Relaxed structures from a DFT study of the CsCl-type RuAl(110) / 12.7 Cl atoms per nm² / CsCl-type RuAl(110) junction

They can include metastable forms and reference structures, such as a clean host or a free molecule. Learned potentials proposed many of the starting structures, and made any amorphous part.

One of the parted halves (Al25Cl4Ru25), relaxed in r2SCAN with the first 20 atoms held:
54
Lattice="7.3069 0 0 2.4356 8.6113 0 0 0 38" pbc="T T F"
Ru 2.872 0.61 27.994
Al 5.308 1.471 27.994
Ru 7.743 2.332 27.994
Al 2.872 3.193 27.994
Ru 5.308 4.054 27.994
Al 7.743 4.915 27.994
Ru 2.872 5.776 27.994
Al 5.308 6.638 27.994
Ru 7.743 7.499 27.994
Al 2.872 8.36 27.994
Ru 6.525 0.61 30.103
Al 1.654 1.471 30.103
Ru 4.09 2.332 30.103
Al 6.525 3.193 30.103
Ru 1.654 4.054 30.103
Al 4.09 4.915 30.103
Ru 6.525 5.776 30.103
Al 8.961 6.638 30.103
Ru 4.09 7.499 30.103
Al 6.525 8.36 30.103
Cl 3.459 3.894 19.798
Cl 7.124 4.148 19.824
Cl 5.933 7.409 19.826
Cl 2.293 7.664 19.798
Ru 1.633 4.016 21.528
Ru 4.117 7.542 21.529
Ru 6.529 5.778 21.594
Ru 6.615 0.576 21.705
Ru 4.006 2.372 21.705
Al 1.657 1.473 21.836
Al 6.451 3.08 21.786
Al 4.103 4.992 21.781
Al 8.953 6.566 21.781
Al 6.605 8.479 21.788
Ru 2.89 0.611 23.824
Al 5.31 1.473 23.782
Ru 7.73 2.335 23.824
Al 2.848 3.202 23.782
Ru 5.309 4.07 23.794
Al 7.743 4.903 23.751
Ru 2.875 5.779 23.791
Al 5.313 6.654 23.751
Ru 7.747 7.488 23.793
Al 2.901 8.355 23.782
Ru 6.519 0.607 25.896
Al 1.656 1.472 25.909
Ru 4.099 2.338 25.897
Al 6.525 3.2 25.906
Ru 1.65 4.065 25.89
Al 4.089 4.914 25.903
Ru 6.527 5.778 25.879
Al 8.965 6.642 25.903
Ru 4.097 7.49 25.89
Al 6.529 8.356 25.906

One of the parted halves (Al25Cl3Ru25), relaxed in r2SCAN with the first 20 atoms held:
53
Lattice="7.3069 0 0 2.4356 8.6113 0 0 0 38" pbc="T T F"
Ru 3.653 0 6.5
Al 6.089 0.861 6.5
Ru 1.218 1.722 6.5
Al 3.653 2.583 6.5
Ru 6.089 3.445 6.5
Al 1.218 4.306 6.5
Ru 3.653 5.167 6.5
Al 6.089 6.028 6.5
Ru 8.525 6.889 6.5
Al 3.653 7.75 6.5
Ru 0 0 8.609
Al 2.436 0.861 8.609
Ru 4.871 1.722 8.609
Al 7.307 2.583 8.609
Ru 2.436 3.445 8.609
Al 4.871 4.306 8.609
Ru 7.307 5.167 8.609
Al 2.436 6.028 8.609
Ru 4.871 6.889 8.609
Al 7.307 7.75 8.609
Al 6.087 0.865 10.7
Ru 1.224 1.728 10.713
Al 3.653 2.582 10.7
Ru 6.087 3.449 10.716
Al 1.218 4.304 10.7
Ru 3.657 5.155 10.71
Al 6.089 6.025 10.702
Ru 8.516 6.889 10.706
Al 3.652 7.745 10.698
Ru 6.083 8.606 10.715
Ru 0.006 0.004 12.781
Al 2.427 0.852 12.822
Ru 4.848 1.727 12.796
Al 7.288 2.589 12.837
Ru 2.43 3.451 12.813
Al 4.879 4.291 12.85
Ru 7.315 5.162 12.81
Al 2.44 6.046 12.773
Ru 4.883 6.878 12.796
Al 7.322 7.751 12.852
Al 6.067 0.86 14.798
Al 1.255 4.377 14.849
Al 6.105 5.983 14.825
Ru 1.145 1.709 14.92
Al 3.587 2.499 14.852
Ru 3.669 5.233 14.91
Al 3.687 7.789 14.869
Ru 8.602 6.923 14.971
Ru 6.125 8.586 14.964
Ru 6.06 3.411 15.08
Cl 7.9 3.249 16.8
Cl 4.249 3.792 16.783
Cl 6.963 7.107 16.788

One of the parted halves (Al25Cl5Ru25), relaxed in r2SCAN with the first 20 atoms held:
55
Lattice="7.3069 0 0 2.4356 8.6113 0 0 0 38" pbc="T T F"
Ru 2.872 0.61 27.994
Al 5.308 1.471 27.994
Ru 7.743 2.332 27.994
Al 2.872 3.193 27.994
Ru 5.308 4.054 27.994
Al 7.743 4.915 27.994
Ru 2.872 5.776 27.994
Al 5.308 6.638 27.994
Ru 7.743 7.499 27.994
Al 2.872 8.36 27.994
Ru 6.525 0.61 30.103
Al 1.654 1.471 30.103
Ru 4.09 2.332 30.103
Al 6.525 3.193 30.103
Ru 1.654 4.054 30.103
Al 4.09 4.915 30.103
Ru 6.525 5.776 30.103
Al 8.961 6.638 30.103
Ru 4.09 7.499 30.103
Al 6.525 8.36 30.103
Cl 5.309 1.472 19.661
Cl 3.377 4.136 19.825
Cl 2.363 7.411 19.824
Cl 7.178 4.16 19.852
Cl 5.869 7.391 19.852
Ru 6.569 0.62 21.509
Ru 4.041 2.314 21.507
Ru 1.652 4.004 21.598
Ru 6.523 5.774 21.608
Ru 4.086 7.543 21.598
Al 1.652 1.468 21.795
Al 6.488 3.16 21.834
Al 4.125 4.981 21.828
Al 8.922 6.565 21.828
Al 6.557 8.386 21.834
Al 5.305 1.468 23.739
Ru 2.888 0.62 23.796
Ru 7.723 2.316 23.797
Al 2.847 3.193 23.79
Ru 5.294 4.045 23.803
Al 7.739 4.9 23.772
Ru 2.87 5.774 23.796
Al 5.308 6.648 23.773
Ru 7.753 7.503 23.803
Al 2.893 8.354 23.791
Ru 6.509 0.61 25.886
Al 1.653 1.469 25.905
Ru 4.103 2.328 25.886
Al 6.53 3.192 25.904
Ru 1.647 4.055 25.89
Al 4.082 4.912 25.911
Ru 6.524 5.775 25.885
Al 8.966 6.637 25.911
Ru 4.094 7.494 25.89
Al 6.518 8.358 25.904

One of the parted halves (Al25Cl5Ru25), relaxed in r2SCAN with the first 20 atoms held:
55
Lattice="7.3069 0 0 2.4356 8.6113 0 0 0 38" pbc="T T F"
Ru 3.653 0 6.5
Al 6.089 0.861 6.5
Ru 1.218 1.722 6.5
Al 3.653 2.583 6.5
Ru 6.089 3.445 6.5
Al 1.218 4.306 6.5
Ru 3.653 5.167 6.5
Al 6.089 6.028 6.5
Ru 8.525 6.889 6.5
Al 3.653 7.75 6.5
Ru 0 0 8.609
Al 2.436 0.861 8.609
Ru 4.871 1.722 8.609
Al 7.307 2.583 8.609
Ru 2.436 3.445 8.609
Al 4.871 4.306 8.609
Ru 7.307 5.167 8.609
Al 2.436 6.028 8.609
Ru 4.871 6.889 8.609
Al 7.307 7.75 8.609
Ru 3.638 0.002 10.717
Al 6.088 0.86 10.698
Ru 1.231 1.719 10.717
Al 3.658 2.583 10.699
Ru 6.082 3.447 10.713
Al 8.517 4.303 10.692
Ru 3.652 5.167 10.718
Al 6.094 6.028 10.692
Ru 8.529 6.885 10.712
Al 3.646 7.75 10.699
Ru 0.017 0.012 12.807
Ru 4.852 1.708 12.807
Al 7.283 2.586 12.812
Ru 2.423 3.436 12.801
Al 4.867 4.292 12.83
Ru 7.305 5.166 12.806
Al 2.436 6.04 12.83
Ru 4.881 6.896 12.8
Al 7.329 7.746 12.813
Al 2.434 0.861 12.864
Al 6.087 0.861 14.809
Al 3.618 2.553 14.77
Al 1.252 4.372 14.776
Al 6.049 5.958 14.776
Al 3.686 7.78 14.768
Ru 6.087 3.396 15.005
Ru 3.65 5.167 14.993
Ru 8.521 6.935 15.005
Ru 3.697 0.014 15.098
Ru 1.171 1.707 15.095
Cl 2.997 6.788 16.749
Cl 7.808 3.526 16.779
Cl 4.303 3.554 16.752
Cl 6.8 6.806 16.78
Cl 2.434 0.864 16.942

One of the parted halves (Al25Cl3Ru25), relaxed in r2SCAN with the first 20 atoms held:
53
Lattice="7.3069 0 0 2.4356 8.6113 0 0 0 38" pbc="T T F"
Ru 2.872 0.61 27.994
Al 5.308 1.471 27.994
Ru 7.743 2.332 27.994
Al 2.872 3.193 27.994
Ru 5.308 4.054 27.994
Al 7.743 4.915 27.994
Ru 2.872 5.776 27.994
Al 5.308 6.638 27.994
Ru 7.743 7.499 27.994
Al 2.872 8.36 27.994
Ru 6.525 0.61 30.103
Al 1.654 1.471 30.103
Ru 4.09 2.332 30.103
Al 6.525 3.193 30.103
Ru 1.654 4.054 30.103
Al 4.09 4.915 30.103
Ru 6.525 5.776 30.103
Al 8.961 6.638 30.103
Ru 4.09 7.499 30.103
Al 6.525 8.36 30.103
Cl 4.964 0.835 19.811
Cl 8.338 5.579 19.808
Cl 4.686 6.118 19.815
Ru 6.499 5.749 21.523
Ru 6.596 0.651 21.633
Ru 4.123 2.31 21.639
Al 1.685 1.506 21.736
Ru 1.584 4.04 21.683
Al 4.027 4.836 21.749
Al 9.004 6.718 21.749
Ru 4.114 7.56 21.696
Al 6.503 3.196 21.805
Al 6.546 8.319 21.779
Ru 2.887 0.602 23.809
Al 5.325 1.477 23.75
Ru 7.751 2.34 23.822
Al 2.866 3.188 23.783
Ru 5.286 4.062 23.807
Al 7.727 4.924 23.765
Ru 2.868 5.786 23.789
Al 5.32 6.627 23.754
Ru 7.756 7.497 23.794
Al 2.881 8.383 23.825
Ru 6.519 0.611 25.896
Al 1.653 1.468 25.905
Ru 4.085 2.329 25.889
Al 6.524 3.199 25.903
Ru 1.662 4.062 25.89
Al 4.091 4.917 25.902
Ru 6.526 5.782 25.887
Al 8.963 6.638 25.904
Ru 4.094 7.489 25.892
Al 6.527 8.358 25.902
